Relaxed structures from a DFT study of the gas-phase reaction CoCp(CO)2 + Si(OH)4 → Co(OSi(OH)3)(CO)2 + CpH; second reactant: a molecular model of a silanol, in a model with no Si-H, surface modeled: silica

They can include metastable forms and fragments. Learned potentials proposed many of the starting structures.

A free molecule (2 C, 1 Co, 3 H, 6 O and 1 Si atoms, triplet), relaxed in ωB97X-D3(BJ):
13
pbc="F F F"
Co 0.322 -1.302 -0.488
C -0.471 -1.964 -2.07
O -0.971 -2.326 -3.022
C 2.159 -1.512 -0.874
O 3.27 -1.608 -1.087
O -0.467 -0.806 1.169
Si -0.503 0.774 0.989
O 0.616 1.703 1.749
H 0.333 2.127 2.564
O -0.083 0.914 -0.645
H 0.454 1.67 -0.898
O -1.954 1.466 1.323
H -2.705 0.866 1.29

A free molecule (2 C, 1 Co, 3 H, 6 O and 1 Si atoms, singlet), relaxed in ωB97X-D3(BJ):
13
pbc="F F F"
Co -0.431 0.758 0.868
C 0.365 1.648 2.17
O 0.893 2.217 3.007
C -2.058 1.174 1.414
O -3.124 1.409 1.73
O -1.146 -0.229 -0.577
Si 0.23 -0.841 -1.073
O 0.644 -2.383 -0.724
H 0.704 -2.993 -1.465
O 1.223 0.097 -0.04
H 1.944 -0.34 0.424
O 0.6 -0.626 -2.65
H 0.156 0.11 -3.085

The reactants' complex (7 C, 1 Co, 9 H, 6 O and 1 Si atoms, singlet), relaxed in ωB97X-D3(BJ):
24
pbc="F F F"
Co -0.31 0.838 -1.292
C -1.532 0.59 0.405
H -1.229 0.694 1.446
C -1.475 -0.599 -0.363
H -1.099 -1.562 -0.018
C -2.001 -0.322 -1.681
H -2.091 -1.045 -2.491
C -2.358 1.041 -1.734
H -2.769 1.573 -2.59
C -2.016 1.619 -0.461
H -2.152 2.666 -0.188
C 0.549 2.346 -1.531
O 1.086 3.344 -1.686
C 0.999 -0.167 -1.882
O 1.84 -0.844 -2.26
O 1.836 0.384 1.255
H 1.177 0.711 0.619
Si 1.596 -1.115 1.841
O 0.193 -1.104 2.69
H -0.093 -1.948 3.053
O 1.414 -2.285 0.707
H 2.199 -2.526 0.205
O 2.907 -1.504 2.738
H 3.328 -0.783 3.217
